Relaxed structures: amorphous SiO2/HfO2 with an oxide layer of 50% Th and 50% Ti

Each slab has the added oxide between SiO2 below and HfO2 above. Learned potentials melted, quenched and relaxed it. DFT then relaxed only its middle, for up to 12 steps.

A slab (Hf24O112Si24Th4Ti4), relaxed in r2SCAN:
168
Lattice="10.5 0 0 0 10.5 0 0 0 30" pbc="T T F"
O 8.393 4.509 5.499
O 8.244 7.063 5.489
O 7.973 9.884 5.574
O 0.347 5.81 5.71
O 7.394 2.097 5.841
O 5.726 4.216 5.974
O 3.001 4.612 6.003
Si 9.213 5.822 6.025
O 9.852 1.128 6.177
Si 8.248 0.815 6.35
Si 7.237 3.66 6.278
Si 8.273 8.459 6.33
O 0.649 3.451 6.421
Si 1.443 4.853 6.513
O 4.195 2.248 6.61
Si 4.308 3.884 6.697
O 9.821 8.393 6.767
Si 0.405 1.994 7.057
O 1.873 1.411 7.308
O 1.326 9.439 7.577
Si 3.43 1.327 7.698
O 9.158 5.789 7.652
O 7.431 8.527 7.746
O 3.8 10.243 7.802
O 7.784 0.582 7.903
O 7.485 3.846 7.89
O 1.698 5.361 8.044
Si 0.031 8.687 8.17
O 4.382 4.26 8.301
O 3.086 7.684 8.364
Si 2.68 9.255 8.425
O 10.147 2.132 8.453
Si 8.338 4.94 8.748
Si 7.905 9.722 8.784
Si 1.965 6.646 8.983
O 0.535 7.417 9.04
O 9.495 9.501 9.114
O 3.798 1.893 9.17
Si 4.175 3.361 9.714
O 7.632 6.02 9.717
O 9.366 4.057 9.792
O 2.152 9.903 9.88
Si 10.037 2.531 9.988
O 6.876 9.888 9.958
O 2.349 6.438 10.492
O 1.023 1.938 10.556
O 3.001 3.998 10.617
O 5.321 3.046 10.843
O 9.01 1.68 10.919
Si 1.54 0.415 11.035
Si 7.49 6.37 11.285
Si 2.479 5.226 11.528
Si 6.77 9.498 11.492
O 7.004 7.905 11.632
O 6.197 5.528 11.757
O 0.179 10.349 11.771
O 5.299 9.912 11.935
O 2.755 0.406 12.117
Si 9.301 0.652 12.16
O 1.052 4.907 12.202
O 8.816 6.287 12.215
O 8.03 10.11 12.309
Si 5.594 2.808 12.441
O 3.568 5.813 12.563
O 7.139 2.595 12.708
Si 4.147 0.092 12.877
Si 5.112 5.597 12.982
O 4.73 1.601 13.205
O 5.113 4.028 13.435
Ti 10.262 5.45 13.418
O 9.434 1.366 13.612
O 5.604 6.778 13.948
O 8.865 4.592 14.113
O 4.079 9.641 14.177
Th 7.882 7.554 14.322
Hf 8.055 2.77 14.505
O 10.192 6.963 14.503
O 1.122 9.371 14.473
O 1.515 2.114 14.666
O 0.833 4.739 14.913
O 6.88 1.154 15.136
O 8.839 9.355 15.161
O 2.703 7.185 15.262
Si 1.698 3.466 15.437
Ti 4.462 8.205 15.387
O 3.256 3.972 15.516
Ti 1.066 7.974 15.486
Th 0.193 0.58 15.609
O 6.331 8.649 15.62
O 6.728 3.775 15.797
Th 4.913 2.216 16.045
O 9.455 2.728 15.993
O 7.859 6.232 16.156
O 4.741 6.374 16.331
Hf 7.36 10.225 16.35
O 3.201 1.041 16.576
Hf 2.931 5.633 16.714
Th 9.641 4.871 16.894
O 3.982 8.961 16.879
O 1.336 3.622 17.07
Hf 6.277 5.37 17.102
O 1.026 9.005 17.071
O 1.025 6.377 17.15
O 9.043 0.302 17.284
O 6.118 0.663 17.616
O 4.94 3.811 17.738
Hf 2.778 10.188 17.983
O 0.926 0.968 18.061
O 9.345 6.982 18.542
O 6.139 7.151 18.512
O 7.535 4.786 18.578
O 3.396 5.771 18.634
Ti 0.935 2.69 18.867
O 9.796 3.682 18.885
Hf 0.821 7.504 18.89
O 4.105 0.299 19.23
Hf 9.552 0.369 19.183
O 2.706 8.36 19.186
O 7.905 9.512 19.398
Hf 6.051 0.344 19.61
O 7.958 1.576 19.558
O 2.458 3.158 19.575
Hf 7.779 7.506 19.601
Hf 4.222 3.949 19.672
Hf 4.404 7.392 19.729
O 0.154 9.294 19.896
Hf 7.92 3.457 19.993
O 5.654 2.413 20.143
O 0.239 1.735 20.316
O 1.111 6.162 20.265
O 5.13 5.588 20.358
O 5.63 8.903 20.518
O 7.364 6.41 21.266
O 9.549 7.483 21.482
O 9.093 3.454 21.64
O 3.996 3.815 21.826
O 6.627 0.434 21.935
O 6.524 3.881 21.944
O 4.064 7.285 21.95
Hf 10.421 9.345 21.9
O 4.014 0.436 21.986
O 9.334 0.538 21.963
O 1.242 3.908 22.169
Hf 0.573 5.904 22.151
Hf 5.504 2.162 22.321
Hf 0.172 2.106 22.428
Hf 5.61 5.695 22.351
O 1.314 0.249 22.493
O 1.336 7.853 22.699
Hf 5.411 9.375 22.664
Hf 8.185 7.117 23.023
O 6.209 7.644 23.153
Hf 8.096 3.809 23.347
O 9.489 5.541 23.359
Hf 7.964 0.495 23.5
Hf 2.79 3.911 23.471
O 8.924 9.017 23.462
Hf 2.889 0.632 23.632
Hf 3.03 7.258 23.608
O 6.858 2.248 23.83
O 7.059 5.483 23.849
O 4.137 2.232 23.862
O 4.215 5.524 23.87
O 1.76 5.667 23.912
O 1.659 2.241 24.034
O 9.333 2.165 23.981
O 3.591 9.213 24.057
O 6.348 10.052 24.239

A slab (Hf24O112Si24Th4Ti4), relaxed in r2SCAN:
168
Lattice="10.5 0 0 0 10.5 0 0 0 29" pbc="T T F"
O 4.413 2.258 5.086
O 3.94 5.146 5.136
O 2.058 3.404 5.275
O 4.41 7.723 5.39
O 2.868 0.084 5.547
O 1.858 6.798 5.545
O 5.436 10.142 5.477
Si 3.628 3.621 5.62
O 9.622 7.086 5.594
Si 4.308 0.776 5.835
O 0.536 1.276 5.783
O 7.02 7.79 5.752
Si 3.434 6.524 5.872
Si 5.616 8.594 6.041
O 0.703 9.109 5.964
O 10.113 3.799 6.115
Si 0.883 2.815 6.204
O 7.891 5.193 6.225
Si 0.564 7.515 6.222
Si 8.194 6.815 6.345
Si 1.424 10.497 6.283
O 8.135 2.381 6.936
Si 8.693 3.921 6.889
O 3.928 3.719 7.209
O 4.317 1.161 7.426
O 3.536 6.479 7.482
O 1.507 2.741 7.72
O 5.439 8.671 7.658
O 0.491 7.145 7.818
O 1.609 0.13 7.905
O 8.406 7.182 7.926
O 6.822 0.281 7.954
Si 7.302 1.797 8.22
Si 4.563 2.6 8.163
O 6.127 2.892 8.261
O 8.848 4.271 8.449
Si 1.221 1.483 8.707
Si 6.03 9.64 8.808
O 10.132 1.534 8.879
Si 9.74 7.282 8.864
Si 3.75 6.331 9.03
O 4.763 10.184 9.639
O 4.005 2.706 9.673
O 5.034 5.729 9.682
O 9.743 8.68 9.71
O 7.793 1.771 9.755
O 6.947 8.819 9.807
O 9.843 6.036 9.946
O 2.569 6.879 9.888
Si 8.97 4.659 9.996
O 1.881 1.482 10.171
Si 9.325 1.77 10.261
O 7.482 5.027 10.466
O 9.58 3.331 10.751
Si 3.14 2.168 10.962
Si 6.079 5.527 11.048
O 9.613 0.445 11.126
Si 4.406 9.951 11.189
Si 2.249 7.586 11.383
Si 6.913 8.481 11.391
O 3.369 8.764 11.365
Si 9.856 9.286 11.378
O 0.808 8.327 11.497
O 6.225 7.05 11.591
O 3.944 0.906 11.739
O 8.421 8.526 11.893
O 2.752 3.236 12.043
O 5.785 9.559 12.012
O 5.528 4.611 12.185
O 2.258 6.48 12.509
O 10.167 9.691 13.083
O 0.174 4.998 13.326
O 7.544 0.798 13.53
O 9.997 2.444 13.518
O 8.064 4.311 13.822
Ti 9.3 0.761 13.9
Si 9.623 3.953 14.013
Th 2.462 4.396 14.014
Th 0.475 7.532 13.978
Th 5.422 0.744 14.171
Hf 6.149 4.766 14.232
O 2.681 8.562 14.22
O 4.935 3.002 14.421
O 4.198 5.675 14.371
O 3.193 0.84 14.833
O 6.596 6.745 14.861
Ti 2.223 9.883 15.315
O 1.436 6.097 15.447
O 9.424 6.812 15.402
O 9.462 0.719 15.635
O 10.078 4.036 15.631
O 5.536 9.438 15.616
O 0.503 9.203 15.666
Th 4.447 7.378 15.832
O 6.131 1.358 16.249
O 6.127 4.443 16.206
O 3.004 3.844 16.365
Ti 7.65 7.133 16.366
Ti 10.329 5.591 16.497
Hf 4.903 3 16.576
O 8.023 8.942 16.672
O 3.027 9.105 16.731
Hf 9.785 9.963 17.249
O 6.23 7.232 17.448
Hf 6.305 10.154 17.389
O 8.608 5.883 17.512
O 3.795 6.442 17.799
O 4.27 1.095 17.936
O 1.084 0.449 18.014
O 8.054 0.467 18.098
O 0.934 5.662 18.051
Hf 2.771 4.719 18.25
O 10.398 8.398 18.423
O 4.652 3.748 18.488
Hf 2.944 10.03 18.515
O 4.94 9.145 18.708
O 9.831 2.898 18.901
O 7.34 3.707 19.275
Hf 7.844 5.53 19.341
O 2.357 3.163 19.426
Hf 4.423 7.311 19.531
Hf 0.785 1.848 19.555
Hf 8.115 1.897 19.569
Hf 0.832 7.119 19.557
O 2.548 8.407 19.574
Hf 4.348 2.153 19.662
O 6.132 1.164 19.993
O 2.731 5.942 20.049
O 2.779 0.772 20.126
O 9.655 6.016 20.124
O 6.072 6.201 20.059
O 9.703 0.699 20.186
O 0.907 2.037 21.738
O 4.408 2.034 21.736
O 7.909 2.034 21.736
O 0.907 7.287 21.746
O 4.407 7.285 21.741
O 7.912 7.284 21.744
O 0.91 4.761 21.938
O 4.408 4.761 21.937
O 7.911 4.759 21.936
O 0.91 10.01 21.935
O 4.41 10.009 21.933
O 7.913 10.008 21.936
Hf 2.66 0.624 22.221
Hf 6.162 0.622 22.22
Hf 9.661 0.624 22.223
Hf 2.659 5.875 22.229
Hf 6.161 5.873 22.227
Hf 9.66 5.875 22.23
Hf 0.909 3.288 23.324
Hf 4.409 3.285 23.322
Hf 7.91 3.285 23.322
Hf 0.91 8.54 23.328
Hf 4.41 8.538 23.325
Hf 7.912 8.537 23.326
O 2.662 1.993 23.692
O 6.16 1.993 23.69
O 9.657 1.992 23.695
O 6.16 4.434 23.75
O 2.665 7.244 23.701
O 6.157 7.245 23.695
O 9.658 7.242 23.704
O 2.659 9.686 23.748
O 6.161 9.686 23.747
O 2.658 4.434 23.752
O 9.66 4.433 23.752
O 9.662 9.684 23.751

A slab (Hf24O112Si24Th4Ti4), relaxed in r2SCAN:
168
Lattice="10.5 0 0 0 10.5 0 0 0 29" pbc="T T F"
O 0.461 9.756 5.027
O 0.655 1.933 5.132
O 9.621 7.134 5.222
O 3.019 0.403 5.459
O 9.746 4.379 5.526
Si 1.363 0.512 5.636
Si 9.87 8.713 5.72
O 8.379 9.39 5.71
Si 10.28 2.947 6.117
O 5.738 10.232 6.139
Si 9.252 5.818 6.17
Si 4.124 10.233 6.517
O 7.651 5.815 6.575
O 3.642 8.702 6.577
O 8.962 2.128 6.655
O 4.944 6.432 6.653
Si 7.14 9.61 6.767
O 2.16 6.698 7.116
O 0.056 8.493 7.173
O 1.25 0.537 7.252
Si 3.674 7.267 7.288
O 0.745 3.134 7.432
Si 6.43 6.566 7.368
O 6.796 8.162 7.431
O 10.139 5.967 7.526
Si 0.728 7.141 7.769
O 7.773 0.113 7.881
O 4.055 0.388 8.01
Si 8.644 1.46 8.107
Si 0.999 1.764 8.289
O 10.059 1.319 8.916
O 6.143 5.999 8.889
O 3.961 7.389 8.883
O 7.767 2.312 9.221
O 2.177 1.827 9.332
Si 3.607 1.061 9.417
O 0.797 7.265 9.384
Si 4.927 6.467 9.791
O 4.538 2.278 9.914
O 4.395 4.992 10.136
O 3.485 10.374 10.508
Si 4.773 3.584 10.848
Si 7.653 2.403 10.853
O 5.489 7.481 10.895
Si 0.787 6.915 10.96
O 6.366 3.389 11.199
O 2.085 5.961 11.235
O 9.053 2.979 11.494
O 9.917 6.221 11.549
O 7.554 0.938 11.579
O 1.118 3.607 11.77
O 0.89 8.315 11.75
O 3.713 3.829 12.1
Si 3.415 10.307 12.13
Si 2.281 4.66 12.239
Si 5.454 8.026 12.391
Si 10.276 3.147 12.532
O 4.425 0.942 12.653
O 4.011 8.845 12.659
O 6.698 8.973 12.739
O 1.897 10.421 12.685
O 7.575 5.734 12.8
Si 9.149 5.889 12.953
Si 0.711 9.327 13.001
Ti 7.802 10.411 13.079
O 5.167 6.75 13.334
O 9.668 9.822 13.255
O 9.784 4.411 13.5
O 0.146 1.995 13.581
O 2.005 5.295 13.701
O 6.192 3.293 13.999
Ti 6.187 5.102 13.982
Ti 4.988 1.666 14.227
O 7.054 0.902 14.33
O 9.71 6.707 14.252
O 1.108 8.553 14.399
O 3.634 2.702 14.622
Th 3.371 7.321 14.814
Si 0.489 1.873 15.219
Hf 0.314 5.192 15.338
O 4.513 5.331 15.254
O 4.52 0.332 15.434
O 7.178 5.247 15.434
O 1.542 0.71 15.567
O 1.22 3.321 15.625
O 8.06 8.79 15.565
Hf 9.981 8.41 15.737
O 9.524 1.612 15.823
O 5.511 7.8 15.937
Th 7.639 2.766 16.099
O 2.061 5.927 16.12
Hf 3.291 3.796 16.226
O 9.396 4.291 16.437
O 5.476 3.375 16.645
O 2.791 8.647 16.583
Si 6.795 8.567 16.554
Hf 3.092 0.22 16.735
O 10.217 6.702 16.815
Th 5.803 5.639 17.214
O 6.488 9.964 17.317
O 3.266 2.221 17.536
O 0.065 9.187 17.466
O 7.286 7.467 17.738
O 3.662 5.119 17.881
O 7.482 4.431 18.214
Th 1.742 7.142 18.211
O 0.69 1.44 18.299
O 7.576 1.728 18.266
Hf 9.401 5.174 18.349
O 0.784 4.681 18.523
O 4.022 0.059 18.648
O 4.026 7.48 18.788
Ti 6.975 0.027 18.971
Hf 0.154 10.316 19.211
O 8.476 9.501 19.301
Hf 3.954 2.047 19.494
O 1.845 9.066 19.533
O 5.365 3.692 19.637
Hf 0.741 2.874 19.723
Hf 7.329 3.015 19.765
O 9.297 3.706 19.791
Hf 7.471 7.703 19.793
O 2.718 3.642 19.923
Hf 3.985 5.252 19.855
O 9.145 6.579 19.871
Hf 3.908 9.012 19.942
O 5.985 9.171 19.944
O 5.967 1.296 20.187
O 5.929 6.321 20.2
O 2.259 1.21 20.308
O 9.586 1.155 20.305
O 2.343 6.309 20.295
O 0.598 2.525 21.872
O 4.095 2.526 21.869
O 7.597 2.527 21.87
O 0.6 7.777 21.866
O 4.098 7.776 21.867
O 7.601 7.778 21.867
O 4.097 -0.001 22.062
O 7.599 0.001 22.064
O 0.595 5.249 22.066
O 4.098 5.25 22.065
O 7.596 5.249 22.064
O 0.597 10.498 22.066
Hf 2.347 1.113 22.354
Hf 5.848 1.114 22.352
Hf 9.349 1.114 22.355
Hf 2.347 6.363 22.35
Hf 5.847 6.365 22.351
Hf 9.345 6.363 22.352
Hf 0.596 3.777 23.456
Hf 4.097 3.777 23.454
Hf 7.595 3.777 23.454
Hf 0.597 9.025 23.453
Hf 4.097 9.027 23.452
Hf 7.598 9.028 23.452
O 2.347 2.481 23.827
O 5.846 2.481 23.824
O 9.348 2.482 23.827
O 2.347 7.731 23.821
O 5.849 7.733 23.822
O 9.347 7.732 23.823
O 2.347 4.923 23.877
O 5.847 4.923 23.879
O 9.343 4.923 23.88
O 2.348 10.172 23.88
O 5.847 10.173 23.876
O 9.347 10.174 23.881

A slab (Hf24O112Si24Th4Ti4), relaxed in r2SCAN:
168
Lattice="10.5 0 0 0 10.5 0 0 0 30" pbc="T T F"
O 3.448 8.718 5.454
O 0.634 7.739 5.609
O 6.03 9.548 5.584
O 8.596 8.468 5.942
O 4.009 0.845 6.05
O 7.993 0.663 6.215
Si 2.166 7.961 6.18
Si 4.506 9.771 6.165
O 9.42 3.087 6.334
O 9.349 5.873 6.425
O 2.666 6.396 6.406
Si 7.485 9.611 6.356
O 3.148 3.468 6.518
Si 9.773 7.464 6.498
O 10.472 0.589 6.6
Si 9.185 1.55 6.893
Si 3.411 1.947 7.113
Si 9.834 4.478 7.139
Si 2.521 4.906 7.114
O 0.948 4.583 7.288
O 1.863 9.152 7.294
Si 1.078 0.036 7.655
O 2.069 1.305 7.771
O 4.611 9.432 7.763
O 7.209 9.273 7.919
O 10.144 7.732 8.075
O 4.399 2.02 8.41
O 8.902 1.745 8.493
O 3.348 5.159 8.471
O 9.188 4.302 8.628
Si 5.838 8.989 8.717
O 0.243 10.16 8.995
O 5.655 7.423 9.106
O 6.755 2.706 9.301
Si 8.386 3.007 9.342
Si 10.3 8.673 9.36
Si 5.522 1.58 9.54
O 5.824 10.405 9.679
Si 3.047 5.044 10.09
O 0.916 7.947 10.234
O 9.02 8.9 10.3
O 1.553 5.57 10.398
O 4.451 5.683 10.727
Si 5.576 6.932 10.686
O 8.832 3.009 10.887
O 5.046 1.836 11.049
O 2.934 3.643 10.96
O 7.026 6.284 11.134
Si 0.746 6.69 11.242
O 9.677 6.387 11.601
O 5.223 8.162 11.59
O 0.711 2.138 11.653
O 8.922 0.575 11.776
Si 9.222 9.5 11.819
Si 9.589 2.062 11.995
O 2.792 9.627 12.07
Si 1.943 3.036 12.216
Si 8.198 6.812 12.201
Th 5.154 3.698 12.511
O 1.607 7.147 12.52
O 8.157 8.468 12.521
O 0.162 9.322 12.507
Th 4.897 10.227 12.6
Si 1.678 8.779 12.819
O 3.125 2.274 13.062
O 1.351 4.188 13.194
O 5.989 1.647 13.519
O 9.29 2.534 13.472
O 3.8 5.143 13.661
O 7.767 6.316 13.65
O 6.286 3.931 14.262
O 6.022 9.096 14.312
O 2.004 8.777 14.388
O 3.966 0.016 14.559
Ti 2.34 4.939 14.609
Ti 7.162 7.786 14.738
Si 6.319 2.442 14.936
O 0.931 1.471 15.21
Hf 2.906 1.59 15.163
Ti 9.677 2.41 15.318
O 1.538 6.4 15.584
O 8.411 8.545 15.664
O 7.633 2.087 15.759
O 2.855 3.594 15.764
Si 1.67 8.04 15.77
O 4.976 2.17 15.87
O 10.024 3.999 15.989
O 6.015 7.215 16.16
O 0.442 8.87 16.39
Th 4.804 9.539 16.653
O 9.565 1.295 16.762
O 6.102 4.549 16.849
O 2.917 8.078 16.825
O 2.929 0.532 16.879
O 8.219 6.182 17.094
Si 6.566 6.04 17.187
Hf 0.837 0.418 17.335
Hf 4.471 3.593 17.401
O 3.683 5.44 17.442
Hf 9.187 8.191 17.515
O 6.741 10.181 17.745
Hf 9.594 4.765 17.826
Ti 2.238 6.304 17.902
Hf 7.953 1.414 18.054
O 0.073 6.953 18.165
O 9.612 10.04 18.191
O 8.601 3.245 18.447
O 1.018 2.004 18.461
O 5.896 2.333 18.514
O 1.073 4.867 18.456
O 6.167 6.415 18.681
O 4.691 9.306 18.925
O 1.345 9.787 19.048
O 3.545 3.352 19.25
O 8.293 8.337 19.454
O 2.396 6.954 19.557
O 9.001 5.625 19.841
O 8.197 0.502 19.915
Hf 6.62 9.57 19.857
Hf 1.731 2.543 20.182
Hf 0.496 6.139 20.202
Hf 9.956 9.845 20.184
Hf 5.069 2.492 20.309
Hf 7.074 6.085 20.398
Th 3.005 9.434 20.381
O 3.269 1.194 20.501
O 5.963 4.375 20.817
O 5.754 0.664 20.863
O 0.514 0.907 20.914
O 0.818 4.274 20.911
O 6.048 7.852 20.903
O 0.339 8.065 20.905
O 1.97 2.626 22.526
O 7.22 2.616 22.527
O 1.973 6.114 22.521
O 7.222 6.118 22.524
O 1.972 9.617 22.525
O 7.223 9.612 22.526
O 4.695 2.615 22.72
O 9.943 2.62 22.717
O 4.697 6.115 22.717
O 9.946 6.118 22.714
O 4.697 9.614 22.717
O 9.948 9.62 22.719
Hf 0.561 0.871 23.009
Hf 5.811 0.865 23.01
Hf 0.563 4.369 23.007
Hf 5.812 4.367 23.009
Hf 0.563 7.866 23.005
Hf 5.815 7.864 23.01
Hf 3.226 2.617 24.108
Hf 8.477 2.617 24.11
Hf 3.228 6.114 24.105
Hf 8.48 6.115 24.107
Hf 3.228 9.614 24.107
Hf 8.478 9.615 24.108
O 1.934 0.872 24.479
O 4.374 0.863 24.532
O 7.184 0.866 24.48
O 9.624 0.868 24.535
O 1.935 4.372 24.483
O 4.377 4.365 24.533
O 7.186 4.369 24.48
O 9.627 4.367 24.533
O 1.936 7.866 24.477
O 4.377 7.864 24.533
O 7.187 7.867 24.483
O 9.628 7.865 24.529

A slab (Hf24O112Si24Th4Ti4), relaxed in r2SCAN:
168
Lattice="10.5 0 0 0 10.5 0 0 0 29" pbc="T T F"
O 0.962 0.732 5.209
O 6.463 9.793 5.155
O 8.982 10.395 5.216
O 3.79 0.089 5.437
O 8.366 7.775 5.393
O 9.45 2.54 5.457
O 7.145 3.904 5.536
Si 7.912 9.303 5.734
Si 9.97 1.032 5.816
O 9.337 5.275 5.766
O 4.889 5.607 5.839
O 4.597 8.189 5.884
Si 5.062 9.721 5.993
Si 2.286 0.317 6.073
O 4.737 3.018 6.079
Si 8.681 3.822 6.104
Si 5.747 4.28 6.271
Si 9.066 6.73 6.448
Si 4.341 6.861 6.744
O 0.046 7.358 6.778
O 1.889 9.407 6.785
O 2.49 1.681 6.946
O 2.732 6.909 7.09
Si 3.699 2.698 7.269
Si 1.471 7.931 7.342
O 9.979 0.842 7.432
O 7.829 9.237 7.368
O 5.452 10.163 7.532
O 8.748 3.639 7.724
O 8.011 6.479 7.708
O 3.157 4.156 7.809
O 6.177 4.528 7.822
O 5.326 6.929 8.054
O 0.675 4.201 8.448
Si 6.609 5.971 8.428
Si 6.807 9.943 8.423
O 4.516 2.015 8.488
O 7.596 0.846 8.748
Si 9.206 0.822 8.827
O 1.194 8.175 8.926
Si 9.767 3.656 8.983
Si 2.177 4.328 9.094
O 9.761 2.13 9.639
O 9.682 9.956 9.554
O 6.529 9.22 9.811
O 2.368 5.665 9.926
Si 3.953 2.179 10.039
O 2.525 2.984 9.963
O 6.81 5.99 10.009
Si 0.023 8.644 9.976
O 9.381 4.663 10.157
O 9.66 7.299 10.277
O 3.605 0.808 10.875
O 5.012 2.968 10.973
O 4.408 8.212 10.968
Si 9.689 5.898 11.14
Si 5.808 8.913 11.247
O 0.898 9.106 11.232
Th 2.457 7.315 11.457
Si 6.861 6.152 11.613
O 6.827 7.767 11.968
O 8.371 5.799 12.127
Th 0.042 0.748 12.221
O 0.376 5.859 12.214
O 8.649 10.082 12.197
O 5.791 5.21 12.287
O 5.87 10.069 12.344
Si 3.264 0.917 12.491
O 9.359 2.493 12.747
Ti 5.357 3.458 12.711
O 2.014 1.894 12.759
O 2.778 9.93 13.04
O 3.233 6.379 13.138
O 9.858 8.05 13.315
Ti 8.243 8.753 13.315
O 4.5 1.563 13.366
O 6.894 2.953 13.469
Si 8.44 2.888 13.986
O 4.138 4.089 14.01
Ti 5.792 0.159 14.182
Hf 9.659 6.214 14.165
O 0.473 10.451 14.203
Si 3.901 5.705 14.432
O 7.938 7.06 14.542
Si 1.933 9.852 14.523
O 9.044 4.243 14.689
O 7.469 9.843 14.7
O 5.23 6.412 14.88
O 4.812 9.405 14.892
O 1.951 8.358 15.089
O 8.522 1.876 15.262
O 2.719 0.395 15.523
Th 2.932 2.77 15.627
O 2.74 5.525 15.56
O 5.808 1.23 15.77
O 0.808 3.056 15.93
O 0.045 6.497 15.851
Th 6.575 7.325 16.398
Ti 9.595 3.169 16.492
Hf 1.772 6.994 16.584
Hf 7.805 0.272 16.664
Hf 4.322 10.075 16.776
O 4.287 3.793 17.036
O 7.687 3.766 17.142
O 8.777 9.082 17.165
O 6.139 9.435 17.195
O 9.544 1.493 17.446
O 3.241 8.496 17.449
O 3.881 1.371 17.6
Hf 6.01 2.782 17.631
O 5.145 6.301 17.637
O 9.95 4.494 17.817
O 6.995 1.221 18.201
O 2.103 5.387 18.24
O 7.898 6.698 18.216
O 0.82 7.881 18.358
Hf 4.173 5.111 18.792
Hf 9.354 8.142 18.797
Hf 8.086 4.817 18.974
O 1.355 0.079 19.111
O 6.155 4.198 19.086
O 1.25 2.683 19.224
Hf 10.178 1.249 19.297
Hf 2.909 1.432 19.38
Hf 0.667 4.631 19.411
Hf 2.563 8.544 19.361
O 3.88 3.154 19.793
O 9.327 3.215 19.844
O 9.698 6.217 19.81
O 3.665 6.816 19.823
O 9.334 9.959 19.766
O 3.818 10.076 19.767
O 7.853 1.34 21.441
O 7.853 4.836 21.442
O 7.855 8.334 21.439
O 2.6 1.335 21.456
O 2.601 4.824 21.462
O 2.603 8.322 21.455
O 5.123 1.336 21.639
O 5.125 4.834 21.645
O 5.127 8.332 21.635
O 10.381 8.337 21.646
O 10.378 1.336 21.651
O 10.378 4.835 21.654
Hf 4.006 3.084 21.941
Hf 9.262 3.087 21.933
Hf 4.008 6.582 21.94
Hf 9.264 6.586 21.929
Hf 4.01 10.083 21.932
Hf 9.265 10.086 21.93
Hf 1.345 1.332 23.042
Hf 6.594 1.337 23.024
Hf 1.343 4.831 23.046
Hf 6.597 4.837 23.026
Hf 1.345 8.332 23.04
Hf 6.596 8.336 23.021
O 2.637 3.077 23.419
O 7.884 3.09 23.398
O 2.636 6.581 23.414
O 7.885 6.59 23.393
O 2.637 10.078 23.403
O 7.884 10.087 23.391
O 0.193 3.084 23.47
O 5.445 3.086 23.46
O 0.193 6.587 23.466
O 5.446 6.59 23.46
O 0.194 10.084 23.468
O 5.445 10.086 23.454
